Relaxed point defects in Cu2HgSnTe4 (I-42m)

Each is one defect in a periodic cell, named by the atoms that it adds and removes. Nearby atoms may have rearranged, and its site needn't be the most stable one. Unless it was free, the lattice is the bulk crystal's, which may come from another functional.

Te in place of one Hg atom (Cu12Hg5Sn6Te25, charge +1, atomic moments summing to 0.7 μB), relaxed in r2SCAN+rVV10:
48
Lattice="3.1101 -9.3303 -6.1475 3.1101 9.3303 -6.1475 9.3303 -3.1101 6.1475" pbc="T T T"
Cu 6.177 -3.186 -9.202
Cu 9.382 -0.038 -9.178
Cu 6.215 3.141 -9.165
Te 7.802 -4.686 -7.923
Te 4.665 -1.565 -7.92
Te 10.94 -1.568 -7.89
Te 7.76 1.51 -7.93
Te 4.65 4.674 -7.869
Sn 6.231 -6.17 -6.164
Sn 6.212 -0.013 -6.176
Sn 6.254 6.169 -6.162
Hg 9.307 -3.078 -6.146
Te 3.493 -8.918 -5.859
Te 7.719 -7.769 -4.411
Te 4.644 -4.684 -4.41
Te 10.865 -4.696 -4.42
Te 7.725 -1.547 -4.408
Te 4.706 1.551 -4.438
Te 10.858 1.564 -4.378
Te 7.782 4.66 -4.373
Te 4.78 7.612 -4.267
Te 13.792 -1.401 -4.234
Cu 3.193 -0.063 -3.167
Cu 9.314 -6.255 -3.103
Cu 6.226 -3.152 -3.089
Cu 9.302 -0.019 -3.11
Cu 6.256 3.075 -3.07
Cu 9.363 6.166 -3.051
Cu 12.378 -3.17 -3.049
Cu 12.426 3.093 -3.049
Te 1.711 1.667 -1.974
Te 10.861 -7.796 -1.768
Te 7.791 -4.677 -1.781
Te 4.663 -1.606 -1.775
Te 10.821 -1.6 -1.772
Te 7.785 1.531 -1.757
Te 10.898 4.639 -1.739
Sn 9.27 -9.273 -0.01
Hg 6.199 -6.208 -0.038
Hg 12.396 -6.2 -0.006
Sn 9.284 -3.122 0
Hg 6.179 -0.003 -0.007
Hg 12.372 -0.043 -0.017
Sn 9.304 3.128 -0.03
Te 7.758 -1.578 1.745
Te 10.838 1.572 1.714
Te 10.836 -4.649 1.755
Cu 9.287 0.019 3.023

Cu in place of one Te atom (Cu13Hg6Sn6Te23, charge +1), relaxed in r2SCAN+rVV10:
48
Lattice="3.1101 -9.3303 -6.1475 3.1101 9.3303 -6.1475 9.3303 -3.1101 6.1475" pbc="T T T"
Cu 6.212 -3.104 -9.14
Cu 7.841 1.602 -8.264
Te 7.784 -4.709 -7.889
Te 4.654 4.627 -7.865
Te 10.861 -1.564 -7.838
Te 4.777 -1.495 -7.789
Sn 6.522 0.315 -6.404
Hg 9.095 2.912 -6.344
Sn 6.217 -6.246 -6.166
Hg 3.134 -3.08 -6.098
Hg 9.227 -3.099 -6.056
Sn 12.452 -0.001 -6.109
Te 4.787 1.509 -4.481
Te 7.742 4.647 -4.462
Te 10.9 -4.656 -4.356
Te 7.7 -1.421 -4.437
Te 10.833 1.549 -4.443
Te 7.744 -7.713 -4.328
Te 4.734 -4.734 -4.337
Te 13.982 -1.606 -4.327
Te 4.636 7.785 -4.339
Cu 6.324 -9.407 -3.166
Cu 3.044 -6.159 -3.171
Cu 6.268 -3.086 -3.083
Cu 3.178 -0.005 -3.136
Cu 9.355 -0.033 -3.069
Cu 6.235 3.098 -3.081
Cu 12.426 3.069 -3.083
Cu 9.286 6.185 -3.094
Cu 9.358 -6.184 -3.017
Cu 12.465 -3.173 -2.949
Te 4.666 -1.564 -1.76
Te 1.606 1.542 -1.8
Te 10.891 -7.786 -1.714
Te 7.725 -4.68 -1.742
Te 10.844 -1.606 -1.713
Te 7.79 1.556 -1.749
Te 10.847 4.627 -1.747
Sn 3.083 -3.077 -0.008
Sn 9.273 -3.129 0.036
Hg 6.21 0.011 0.012
Sn 9.303 3.107 0.035
Hg 12.386 -0.06 0.098
Te 10.854 -4.651 1.783
Te 7.768 -1.559 1.794
Te 10.871 1.597 1.791
Cu 9.343 0.006 3.106
Hg 9.331 -3.082 6.11

Cu in place of one Te atom (Cu13Hg6Sn6Te23, charge -1), loosely relaxed in r2SCAN+rVV10:
48
Lattice="3.1101 -9.3303 -6.1475 3.1101 9.3303 -6.1475 9.3303 -3.1101 6.1475" pbc="T T T"
Te 7.704 -1.309 -10.158
Cu 6.152 -3.084 -9.058
Cu 7.186 0.909 -8.765
Te 7.813 -4.681 -7.921
Te 10.948 -1.575 -7.786
Te 4.728 4.751 -7.814
Te 4.512 -1.684 -7.678
Sn 6.312 0.123 -6.433
Hg 3.157 -9.319 -6.132
Sn 6.265 -6.197 -6.133
Hg 9.232 -3.073 -6.064
Hg 3.131 3.126 -6.092
Sn 6.253 6.359 -5.957
Sn 12.472 -0.021 -5.937
Te 10.764 1.701 -4.611
Te 7.896 4.56 -4.615
Te 4.767 1.523 -4.468
Te 7.881 -7.688 -4.395
Te 4.751 -4.646 -4.358
Te 7.698 -1.406 -4.414
Te 10.92 -4.601 -4.328
Te 14.178 -1.6 -4.12
Cu 9.403 0.083 -3.158
Cu 6.3 3.169 -3.153
Cu 3.21 0.007 -3.078
Cu 12.379 3.02 -3.079
Cu 9.281 6.136 -3.125
Cu 6.476 -9.218 -2.952
Cu 9.415 -6.165 -2.962
Cu 6.357 -3.105 -3.024
Cu 3.226 -6.079 -2.949
Cu 12.483 -3.122 -2.9
Te 1.638 1.567 -1.752
Te 7.832 1.621 -1.765
Te 10.857 -7.882 -1.669
Te 4.697 -1.581 -1.747
Te 10.874 -1.489 -1.745
Te 10.887 4.646 -1.696
Te 7.788 -4.683 -1.639
Hg 5.623 -6.85 -1.284
Hg 6.294 0.012 -0.059
Sn 9.333 -3.071 0.002
Sn 9.302 3.158 0.058
Hg 12.242 -6.279 0.153
Te 7.785 -1.563 1.789
Te 10.883 1.622 1.785
Te 10.8 -4.598 1.857
Cu 9.369 -0.003 3.095

Cu in place of one Te atom (Cu13Hg6Sn6Te23, charge -3), relaxed in r2SCAN+rVV10:
48
Lattice="3.1101 -9.3303 -6.1475 3.1101 9.3303 -6.1475 9.3303 -3.1101 6.1475" pbc="T T T"
Te 7.636 -1.189 -10.197
Cu 6.172 -3.044 -9.078
Cu 7.138 0.939 -8.723
Te 7.848 -4.638 -7.955
Te 10.972 -1.531 -7.902
Te 4.743 4.782 -7.845
Te 4.565 -1.652 -7.631
Sn 6.339 0.205 -6.34
Sn 6.279 -6.153 -6.17
Hg 9.288 -2.971 -6.14
Hg 3.197 3.144 -6.12
Sn 12.387 -0.037 -5.812
Sn 6.239 6.214 -5.761
Te 10.589 1.82 -4.652
Te 8.03 4.301 -4.673
Te 7.884 -7.658 -4.43
Te 4.803 -4.584 -4.369
Te 10.918 -4.575 -4.359
Te 7.72 -1.439 -4.395
Te 4.7 1.502 -4.376
Te 14.316 -1.658 -4.07
Cu 9.399 0.098 -3.16
Cu 9.242 6.059 -3.206
Cu 12.317 3.03 -3.106
Cu 6.315 3.129 -3.137
Cu 6.424 -9.141 -2.971
Cu 9.407 -6.14 -2.989
Cu 3.247 -6.01 -3.024
Cu 6.374 -3.088 -2.967
Cu 3.189 -0.069 -3.025
Cu 12.52 -3.148 -2.918
Te 10.929 -1.468 -1.789
Te 1.647 1.591 -1.779
Te 4.626 -1.687 -1.651
Te 7.805 1.565 -1.712
Te 10.854 4.651 -1.703
Te 10.778 -7.894 -1.647
Te 7.812 -4.684 -1.6
Hg 5.761 -6.997 -1.283
Sn 9.369 -3.042 -0.026
Hg 6.218 -0.051 -0.04
Hg 12.232 -6.29 0.103
Sn 9.294 3.147 0.066
Te 10.787 -4.607 1.845
Te 7.794 -1.589 1.792
Te 10.893 1.623 1.787
Cu 9.337 0.026 3.121
Hg 9.344 -3.048 6.079

Cu in place of one Te atom (Cu13Hg6Sn6Te23, charge -2, atomic moments summing to 0.7 μB), loosely relaxed in r2SCAN+rVV10:
48
Lattice="3.1101 -9.3303 -6.1475 3.1101 9.3303 -6.1475 9.3303 -3.1101 6.1475" pbc="T T T"
Te 7.676 -1.232 -10.185
Cu 6.179 -3.052 -9.07
Cu 7.163 0.941 -8.743
Te 7.836 -4.656 -7.934
Te 10.954 -1.545 -7.859
Te 4.725 4.754 -7.844
Te 4.558 -1.663 -7.645
Sn 6.328 0.185 -6.37
Sn 6.278 -6.174 -6.153
Hg 9.268 -3.008 -6.11
Hg 3.16 3.142 -6.101
Sn 12.426 -0.044 -5.863
Sn 6.234 6.275 -5.873
Te 7.959 4.42 -4.661
Te 10.666 1.764 -4.643
Te 7.892 -7.671 -4.417
Te 4.786 -4.616 -4.357
Te 7.713 -1.422 -4.403
Te 4.719 1.517 -4.41
Te 10.923 -4.578 -4.341
Te 14.264 -1.653 -4.082
Cu 9.403 0.091 -3.159
Cu 9.249 6.089 -3.174
Cu 3.174 -0.037 -3.065
Cu 12.341 3.027 -3.094
Cu 6.307 3.143 -3.141
Cu 6.448 -9.157 -2.954
Cu 9.418 -6.144 -2.978
Cu 3.224 -6.039 -3.018
Cu 6.358 -3.08 -2.985
Cu 12.507 -3.138 -2.895
Te 10.903 -1.48 -1.763
Te 1.642 1.588 -1.771
Te 4.643 -1.627 -1.701
Te 7.815 1.586 -1.734
Te 10.862 4.65 -1.704
Te 10.805 -7.883 -1.648
Te 7.789 -4.681 -1.632
Hg 5.774 -7.02 -1.241
Sn 9.342 -3.054 -0.014
Hg 0.037 0.03 -0.039
Hg 6.251 -0.032 -0.049
Hg 12.245 -6.286 0.119
Sn 9.297 3.151 0.067
Te 10.781 -4.612 1.836
Te 7.787 -1.577 1.8
Te 10.889 1.631 1.798
Cu 9.346 0.025 3.116

Cu in place of one Sn atom (Cu13Hg6Sn5Te24, charge -3), relaxed in r2SCAN+rVV10:
48
Lattice="3.1101 -9.3303 -6.1475 3.1101 9.3303 -6.1475 9.3303 -3.1101 6.1475" pbc="T T T"
Cu 6.193 -3.08 -9.16
Cu 6.289 3.053 -9.182
Cu 9.293 0.017 -9.148
Te 7.773 -4.692 -7.904
Te 10.887 -1.577 -7.892
Te 4.695 4.644 -7.885
Te 4.859 -1.39 -7.784
Te 7.619 1.386 -7.79
Hg 3.238 -2.981 -6.268
Hg 9.202 3.018 -6.264
Sn 12.417 0.002 -6.151
Sn 6.195 -6.177 -6.148
Hg 15.526 -3.074 -6.124
Cu 6.191 0.045 -6.144
Hg 9.159 -3.007 -6.03
Hg 3.177 2.994 -6.039
Te 7.583 -1.374 -4.512
Te 4.809 1.426 -4.505
Te 7.721 -7.754 -4.39
Te 4.662 -4.663 -4.387
Te 10.902 -4.64 -4.395
Te 13.958 -1.517 -4.361
Te 10.881 1.544 -4.401
Te 7.744 4.673 -4.4
Te 4.674 7.765 -4.369
Cu 9.35 -6.235 -3.086
Cu 6.296 -3.088 -3.118
Cu 9.304 -0.09 -3.146
Cu 3.173 0.036 -3.133
Cu 6.179 3.06 -3.106
Cu 9.344 6.194 -3.078
Cu 12.512 -3.169 -3
Te 4.658 -1.595 -1.789
Te 10.89 -1.579 -1.763
Te 1.592 1.543 -1.751
Te 7.805 1.543 -1.816
Te 10.896 -7.797 -1.738
Te 7.785 -4.67 -1.747
Te 10.881 4.614 -1.734
Sn 3.097 -3.09 0.002
Sn 9.339 -3.111 -0.018
Hg 6.174 0.053 -0.042
Sn 9.277 3.09 0.019
Te 10.881 -4.643 1.746
Te 7.781 -1.56 1.728
Te 10.882 1.595 1.751
Cu 9.369 -6.251 3.076
Cu 9.361 -0.017 3.074

Cu in place of one Sn atom (Cu13Hg6Sn5Te24, charge -2, atomic moments summing to 0.8 μB), relaxed in r2SCAN+rVV10:
48
Lattice="3.1101 -9.3303 -6.1475 3.1101 9.3303 -6.1475 9.3303 -3.1101 6.1475" pbc="T T T"
Cu 6.175 -3.08 -9.171
Cu 9.3 0.027 -9.16
Cu 6.302 3.059 -9.186
Te 7.762 -4.682 -7.907
Te 10.876 -1.568 -7.887
Te 4.698 4.635 -7.884
Te 4.834 -1.397 -7.782
Te 7.626 1.387 -7.781
Hg 3.221 -2.987 -6.252
Hg 9.211 3.028 -6.26
Sn 6.198 -6.193 -6.15
Cu 6.2 0.031 -6.151
Sn 12.424 0.004 -6.153
Hg 15.534 -3.075 -6.123
Sn 6.203 6.233 -6.135
Hg 9.168 -3.01 -6.043
Hg 3.183 2.994 -6.045
Te 7.583 -1.377 -4.493
Te 4.822 1.408 -4.488
Te 7.73 -7.756 -4.393
Te 4.669 -4.665 -4.395
Te 10.897 -4.645 -4.4
Te 13.968 -1.514 -4.361
Te 10.887 1.545 -4.405
Te 7.744 4.668 -4.399
Te 4.672 7.765 -4.364
Cu 9.348 -6.228 -3.091
Cu 6.287 -3.085 -3.118
Cu 9.307 -0.078 -3.148
Cu 3.174 0.032 -3.122
Cu 6.179 3.063 -3.101
Cu 9.33 6.199 -3.081
Cu 12.501 -3.167 -3.024
Te 7.782 -4.666 -1.754
Te 4.649 -1.602 -1.773
Te 10.89 -1.581 -1.762
Te 1.585 1.546 -1.762
Te 7.807 1.55 -1.799
Te 10.891 -7.788 -1.742
Te 10.886 4.627 -1.744
Sn 9.329 -3.114 -0.012
Hg 6.181 0.042 -0.036
Sn 9.296 3.103 0.007
Te 10.881 -4.646 1.75
Te 7.78 -1.56 1.737
Te 10.885 1.584 1.746
Cu 9.369 -6.254 3.077
Cu 9.356 -0.007 3.075

Hg in place of one Te atom (Cu12Hg7Sn6Te23, charge -2), relaxed in r2SCAN+rVV10:
48
Lattice="3.1101 -9.3303 -6.1475 3.1101 9.3303 -6.1475 9.3303 -3.1101 6.1475" pbc="T T T"
Cu 6.221 -3.014 -9.111
Hg 7.742 1.513 -8.857
Te 7.769 -4.656 -7.863
Te 10.892 -1.666 -7.905
Te 4.629 4.615 -7.852
Te 4.78 -1.421 -7.726
Hg 8.785 2.607 -6.441
Sn 6.58 0.338 -6.199
Sn 6.183 -6.189 -6.15
Sn 12.331 0.011 -6.141
Hg 9.215 -3.043 -6.026
Hg 3.124 3.038 -5.967
Sn 6.174 6.149 -6.045
Te 7.884 -7.664 -4.462
Te 4.72 -4.517 -4.461
Te 13.968 -1.487 -4.401
Te 10.802 1.57 -4.428
Te 7.789 4.588 -4.4
Te 4.66 7.845 -4.36
Te 10.928 -4.593 -4.318
Te 7.689 -1.528 -4.278
Te 4.723 1.469 -4.299
Cu 6.585 -9.501 -3.371
Cu 2.961 -5.906 -3.39
Cu 9.378 -0.049 -3.059
Cu 12.401 3.022 -3.062
Cu 9.366 6.129 -3.114
Cu 9.354 -6.129 -2.987
Cu 12.538 -3.089 -2.973
Cu 3.13 -0.087 -3.034
Cu 6.224 3.11 -3.001
Cu 6.306 -3.192 -2.907
Te 1.587 1.55 -1.769
Te 10.848 -7.811 -1.728
Te 4.63 -1.668 -1.694
Te 10.929 -1.549 -1.688
Te 7.839 1.561 -1.727
Te 10.886 4.604 -1.717
Te 7.72 -4.799 -1.543
Hg 12.369 -6.063 -0.114
Hg 6.246 -0.062 -0.055
Hg 12.405 -12.383 -0.007
Sn 9.319 -3.141 -0.024
Sn 9.296 3.141 0.076
Te 10.816 -4.671 1.802
Te 7.816 -1.576 1.768
Te 10.893 1.649 1.825
Cu 9.354 0.015 3.098

Hg in place of one Te atom (Cu12Hg7Sn6Te23, charge -4), relaxed in r2SCAN+rVV10:
48
Lattice="3.1101 -9.3303 -6.1475 3.1101 9.3303 -6.1475 9.3303 -3.1101 6.1475" pbc="T T T"
Cu 6.298 -3.113 -9.087
Te 4.891 -1.342 -7.853
Te 10.842 -1.704 -7.805
Te 7.56 -4.85 -7.666
Te 4.608 4.651 -7.735
Hg 8.807 2.717 -6.499
Sn 6.686 0.463 -6.32
Sn 12.353 0.034 -6.159
Hg 9.086 -3.189 -6.051
Sn 6.267 6.23 -6.06
Hg 3.087 3.04 -5.936
Sn 5.819 -6.348 -5.725
Te 14.012 -1.459 -4.452
Te 8.049 -7.795 -4.415
Te 4.772 1.458 -4.368
Te 10.869 1.619 -4.435
Te 4.672 7.802 -4.37
Te 10.955 -4.583 -4.327
Te 4.446 -4.12 -4.305
Te 7.736 -1.429 -4.348
Te 7.727 4.623 -4.336
Cu 2.875 -5.823 -3.362
Cu 6.606 -9.564 -3.345
Cu 3.179 -0.125 -3.14
Cu 9.456 -0.028 -3.083
Cu 12.486 3.061 -3.059
Cu 9.324 6.192 -3.097
Cu 9.423 -6.164 -3
Cu 12.557 -3.03 -3.019
Cu 6.105 3.148 -2.959
Hg 4.838 -7.567 -2.944
Cu 6.338 -3.039 -2.908
Te 1.648 1.513 -1.906
Te 10.915 -7.874 -1.766
Te 7.909 1.652 -1.824
Te 10.931 4.672 -1.776
Te 7.78 -4.72 -1.656
Te 10.928 -1.564 -1.667
Te 4.713 -1.516 -1.634
Hg 12.487 -6.079 -0.383
Hg 0.084 0.102 -0.081
Hg 6.398 0.088 -0.098
Sn 9.349 3.198 0.031
Sn 9.359 -3.191 0.055
Te 10.965 -4.796 1.699
Te 7.765 -1.584 1.705
Te 10.866 1.66 1.834
Cu 9.363 -0.068 3.013

Hg in place of one Te atom (Cu12Hg7Sn6Te23, charge -1, atomic moments summing to 0.7 μB), relaxed in r2SCAN+rVV10:
48
Lattice="3.1101 -9.3303 -6.1475 3.1101 9.3303 -6.1475 9.3303 -3.1101 6.1475" pbc="T T T"
Cu 6.23 -3.074 -9.141
Hg 7.961 1.743 -8.69
Te 7.772 -4.675 -7.854
Te 10.84 -1.599 -7.867
Te 4.624 4.607 -7.861
Te 4.844 -1.407 -7.776
Sn 6.172 -6.199 -6.155
Sn 12.396 0.018 -6.168
Sn 6.591 0.361 -6.195
Hg 8.968 2.781 -6.226
Sn 6.159 6.185 -6.111
Hg 9.202 -3.062 -6.01
Hg 3.116 3.021 -5.984
Te 7.864 -7.69 -4.477
Te 4.699 -4.535 -4.461
Te 13.946 -1.526 -4.395
Te 10.83 1.485 -4.393
Te 7.698 4.629 -4.379
Te 4.642 7.799 -4.388
Te 10.93 -4.611 -4.333
Te 7.671 -1.532 -4.29
Te 4.706 1.456 -4.315
Cu 6.512 -9.494 -3.381
Cu 2.948 -5.953 -3.392
Cu 12.394 3.029 -3.072
Cu 9.285 6.17 -3.084
Cu 9.365 -6.175 -3.026
Cu 12.519 -3.12 -2.96
Cu 3.112 -0.09 -3.046
Cu 9.354 -0.101 -3.031
Cu 6.194 3.073 -2.991
Cu 6.284 -3.195 -2.921
Te 10.893 -7.792 -1.751
Te 1.579 1.543 -1.778
Te 10.852 4.617 -1.75
Te 4.632 -1.65 -1.719
Te 10.905 -1.595 -1.668
Te 7.843 1.554 -1.745
Te 7.752 -4.785 -1.604
Hg 12.426 -6.032 -0.127
Hg 6.248 -0.048 -0.068
Hg 12.4 -12.392 -0.026
Sn 9.295 -3.143 0.019
Sn 9.302 3.132 0.062
Te 10.82 -4.693 1.787
Te 7.769 -1.583 1.779
Te 10.888 1.625 1.804
Cu 9.351 -0.006 3.074

Hg in place of one Sn atom (Cu12Hg7Sn5Te24, charge -2), relaxed in r2SCAN+rVV10:
48
Lattice="3.1101 -9.3303 -6.1475 3.1101 9.3303 -6.1475 9.3303 -3.1101 6.1475" pbc="T T T"
Cu 6.189 -3.14 -9.253
Te 4.711 -1.528 -7.951
Te 7.751 -4.664 -7.899
Te 10.899 -1.579 -7.897
Te 7.757 1.513 -7.946
Te 4.692 4.653 -7.888
Hg 3.165 -3.011 -6.237
Sn 12.405 0.01 -6.155
Hg 9.236 3.049 -6.205
Sn 6.196 -6.185 -6.149
Hg 15.506 -3.075 -6.109
Hg 9.187 -3.023 -6.09
Hg 6.181 0.03 -6.144
Hg 3.168 3.026 -6.092
Sn 6.204 6.234 -6.139
Te 7.759 -7.748 -4.42
Te 10.868 -4.656 -4.431
Te 4.668 -4.632 -4.418
Te 13.945 -1.5 -4.369
Te 10.888 1.552 -4.393
Te 7.753 4.685 -4.393
Te 4.675 7.765 -4.374
Te 7.73 -1.495 -4.345
Te 4.688 1.553 -4.334
Cu 6.255 -9.336 -3.065
Cu 3.155 -6.215 -3.091
Cu 9.354 -6.24 -3.082
Cu 6.276 -3.145 -3.06
Cu 12.45 -3.149 -3.083
Cu 3.124 -0.009 -3.071
Cu 9.368 -0.038 -3.064
Cu 12.472 3.084 -3.065
Cu 9.356 6.192 -3.073
Cu 6.222 3.123 -3.042
Te 4.662 -1.607 -1.771
Te 7.819 1.567 -1.788
Te 10.881 -7.811 -1.746
Te 7.809 -4.692 -1.719
Te 10.911 -1.591 -1.741
Te 1.564 1.541 -1.729
Te 10.887 4.619 -1.732
Sn 9.337 -3.105 -0.003
Hg 6.2 0.038 -0.049
Sn 9.296 3.107 0.019
Te 7.779 -1.563 1.735
Te 10.853 1.547 1.715
Te 10.871 -4.649 1.753
Cu 9.349 -0.028 3.082

Hg in place of one Sn atom (Cu12Hg7Sn5Te24, charge -1, atomic moments summing to 0.8 μB), relaxed in r2SCAN+rVV10:
48
Lattice="3.1101 -9.3303 -6.1475 3.1101 9.3303 -6.1475 9.3303 -3.1101 6.1475" pbc="T T T"
Cu 6.183 -3.134 -9.257
Te 7.746 -4.655 -7.898
Te 10.888 -1.576 -7.9
Te 4.692 -1.529 -7.948
Te 7.757 1.522 -7.94
Te 4.689 4.646 -7.887
Sn 6.197 -6.197 -6.154
Hg 3.157 -3.014 -6.222
Hg 6.192 0.026 -6.159
Sn 12.408 0.007 -6.162
Hg 9.242 3.053 -6.196
Hg 15.515 -3.076 -6.106
Hg 9.201 -3.024 -6.094
Hg 3.176 3.03 -6.085
Sn 6.204 6.226 -6.136
Te 7.761 -7.75 -4.422
Te 10.869 -4.661 -4.428
Te 4.673 -4.637 -4.421
Te 13.948 -1.501 -4.37
Te 10.891 1.545 -4.394
Te 7.752 4.68 -4.389
Te 4.675 7.764 -4.372
Te 7.731 -1.499 -4.338
Te 4.698 1.538 -4.327
Cu 6.252 -9.328 -3.074
Cu 3.156 -6.208 -3.1
Cu 9.35 -6.234 -3.087
Cu 6.273 -3.142 -3.066
Cu 12.44 -3.141 -3.095
Cu 3.129 -0.007 -3.065
Cu 9.367 -0.038 -3.067
Cu 12.472 3.081 -3.069
Cu 9.351 6.194 -3.076
Cu 6.217 3.123 -3.042
Te 4.661 -1.609 -1.761
Te 7.816 1.567 -1.78
Te 10.879 -7.801 -1.747
Te 7.801 -4.693 -1.723
Te 10.913 -1.59 -1.732
Te 1.555 1.543 -1.739
Te 10.894 4.627 -1.738
Sn 9.33 -3.111 0
Hg 6.208 0.029 -0.04
Sn 9.308 3.113 0.008
Te 7.781 -1.565 1.741
Te 10.856 1.546 1.719
Te 10.874 -4.65 1.758
Cu 9.344 -0.017 3.079

Sn in place of one Te atom (Cu12Hg6Sn7Te23, charge -2), relaxed in r2SCAN+rVV10:
48
Lattice="3.1101 -9.3303 -6.1475 3.1101 9.3303 -6.1475 9.3303 -3.1101 6.1475" pbc="T T T"
Hg 6.21 0.03 -12.205
Cu 6.245 -3.076 -9.182
Sn 7.753 1.521 -8.278
Te 10.925 -1.638 -7.96
Te 7.764 -4.713 -7.89
Te 4.606 4.689 -7.931
Te 4.69 -1.534 -7.831
Sn 6.364 0.165 -6.269
Hg 9.023 2.86 -6.305
Sn 6.19 -6.206 -6.12
Hg 9.264 -3.04 -6.139
Sn 12.357 -0.053 -6.129
Hg 3.141 3.082 -6.107
Sn 6.161 6.159 -6.111
Te 7.813 -7.733 -4.405
Te 4.675 -4.613 -4.39
Te 10.901 -4.643 -4.397
Te 7.702 -1.512 -4.382
Te 4.69 1.484 -4.384
Te 10.884 1.574 -4.412
Te 7.766 4.668 -4.383
Te 4.738 7.794 -4.35
Te 13.997 -1.475 -4.348
Cu 6.347 -9.375 -3.079
Cu 3.069 -6.121 -3.089
Cu 12.495 -3.123 -3.059
Cu 3.128 -0.045 -3.054
Cu 9.365 -0.029 -3.106
Cu 6.228 3.08 -3.084
Cu 9.354 -6.188 -3.041
Cu 6.26 -3.123 -3.004
Te 10.909 -1.571 -1.754
Te 7.831 1.563 -1.782
Te 10.836 -7.83 -1.725
Te 7.784 -4.681 -1.67
Te 4.634 -1.621 -1.706
Te 1.578 1.541 -1.733
Te 10.888 4.663 -1.685
Hg 12.403 -6.197 -0.035
Sn 9.338 -3.102 -0.03
Hg 6.215 0.024 -0.041
Sn 9.313 3.112 0.025
Te 7.821 -1.549 1.737
Te 10.85 -4.635 1.759
Te 10.89 1.599 1.778
Cu 6.295 -3.156 3.024
Cu 9.292 -6.177 3.068
Cu 9.359 0.004 3.109

Sn in place of one Te atom (Cu12Hg6Sn7Te23, charge -1, atomic moments summing to 0.6 μB), relaxed in r2SCAN+rVV10:
48
Lattice="3.1101 -9.3303 -6.1475 3.1101 9.3303 -6.1475 9.3303 -3.1101 6.1475" pbc="T T T"
Cu 6.228 -3.086 -9.162
Sn 7.769 1.543 -8.265
Te 7.775 -4.714 -7.906
Te 10.875 -1.589 -7.913
Te 4.661 4.642 -7.881
Te 4.681 -1.535 -7.827
Hg 9.035 2.869 -6.289
Sn 6.346 0.146 -6.247
Sn 6.196 -6.203 -6.146
Hg 9.245 -3.08 -6.112
Hg 15.528 -3.076 -6.108
Sn 12.36 -0.002 -6.139
Hg 3.105 3.071 -6.078
Sn 6.204 6.173 -6.107
Te 7.82 -7.713 -4.422
Te 4.709 -4.591 -4.408
Te 10.9 -4.647 -4.385
Te 7.718 -1.503 -4.378
Te 13.963 -1.497 -4.383
Te 4.7 1.493 -4.383
Te 10.884 1.581 -4.397
Te 7.785 4.671 -4.375
Te 4.684 7.769 -4.382
Cu 6.345 -9.381 -3.19
Cu 3.076 -6.1 -3.2
Cu 3.135 -0.041 -3.062
Cu 9.375 -0.026 -3.096
Cu 6.247 3.08 -3.077
Cu 9.351 -6.18 -3.029
Cu 6.292 -3.117 -2.999
Cu 12.48 -3.124 -3.048
Cu 12.446 3.099 -3.045
Te 1.58 1.542 -1.751
Te 7.83 1.555 -1.77
Te 10.849 -7.827 -1.735
Te 7.791 -4.68 -1.656
Te 4.642 -1.618 -1.721
Te 10.901 -1.573 -1.739
Te 10.883 4.636 -1.711
Hg 12.37 -6.173 -0.033
Sn 9.332 -3.101 -0.008
Hg 6.234 -0.006 -0.043
Sn 9.306 3.113 0.029
Te 10.844 -4.642 1.781
Te 7.806 -1.556 1.757
Te 10.881 1.604 1.781
Cu 6.26 -3.129 3.074
Cu 9.359 -0.001 3.099

Sn in place of one Cu atom (Cu11Hg6Sn7Te24, charge +3), loosely relaxed in r2SCAN+rVV10:
48
Lattice="3.1101 -9.3303 -6.1475 3.1101 9.3303 -6.1475 9.3303 -3.1101 6.1475" pbc="T T T"
Cu 6.252 -3.146 -9.221
Te 7.772 -4.685 -7.898
Te 4.715 -1.576 -7.928
Te 10.889 -1.565 -7.915
Te 7.91 1.453 -7.755
Te 4.524 4.767 -7.714
Sn 6.273 -6.299 -6.208
Hg 9.321 -3.116 -6.154
Sn 6.123 -0.05 -6.08
Te 4.798 -4.489 -4.573
Te 13.845 -1.701 -4.564
Te 7.783 -7.746 -4.392
Te 10.909 -4.655 -4.396
Te 7.761 -1.55 -4.397
Te 10.872 1.523 -4.366
Te 4.676 7.757 -4.373
Te 4.695 1.566 -4.347
Te 7.739 4.686 -4.318
Cu 6.276 -9.36 -3.131
Sn 3.1 -6.194 -3.107
Cu 9.376 -6.235 -3.091
Cu 3.141 -0.016 -3.082
Cu 9.313 -0.03 -3.072
Cu 12.428 -3.158 -2.979
Cu 6.289 -3.097 -2.996
Cu 6.237 3.098 -3.003
Te 10.89 -7.83 -1.81
Te 7.84 -4.682 -1.771
Te 4.676 -1.562 -1.764
Te 10.837 -1.6 -1.763
Te 7.806 1.55 -1.754
Te 1.579 1.569 -1.819
Te 10.854 4.62 -1.769
Sn 9.237 -9.238 -0.074
Hg 12.22 -6.064 -0.133
Hg 0.145 -0.119 -0.143
Sn 9.287 -3.095 0.015
Hg 6.231 0.016 -0.008
Sn 9.307 3.11 0.007
Hg 6.319 -6.034 0.116
Sn 3.207 -3.038 0.066
Hg 12.261 -0.167 0.13
Te 10.847 -4.615 1.775
Te 7.772 -1.558 1.751
Te 10.857 1.604 1.769
Cu 9.308 -6.215 3.029
Cu 9.347 -0.017 3.032
Cu 6.241 -3.109 3.068
